Relaxed surfaces of K2CdTe2 (Ibam)

Miller indices refer to the conventional cell with roughly a = 7.5 Å, b = 14.4 Å, c = 6.9 Å. A slab's termination, or an adsorbate's site, needn't be the most stable one. Unless it was free, the lattice is the bulk crystal's, which may come from another functional.

A (010) slab (4 Cd, 8 K and 8 Te atoms), relaxed in r2SCAN+rVV10:
20
Lattice="7.1151 0 0 0 7.417 0 0 0 26.6307" pbc="T T F"
K 3.558 1.394 7.824
K 0 6.023 7.824
Te 0 2.158 8.139
Te 3.558 5.259 8.139
Cd 1.779 3.708 9.77
Cd 5.336 3.708 9.77
Te 3.558 2.153 11.382
Te 0 5.264 11.382
K 0 1.351 11.755
K 3.558 6.066 11.755
K 3.558 2.357 14.876
K 0 5.06 14.876
Te 0 1.555 15.248
Te 3.558 5.862 15.248
Cd 1.779 0 16.861
Cd 5.336 0 16.861
Te 3.558 1.55 18.492
Te 0 5.867 18.492
K 0 2.315 18.806
K 3.558 5.102 18.806
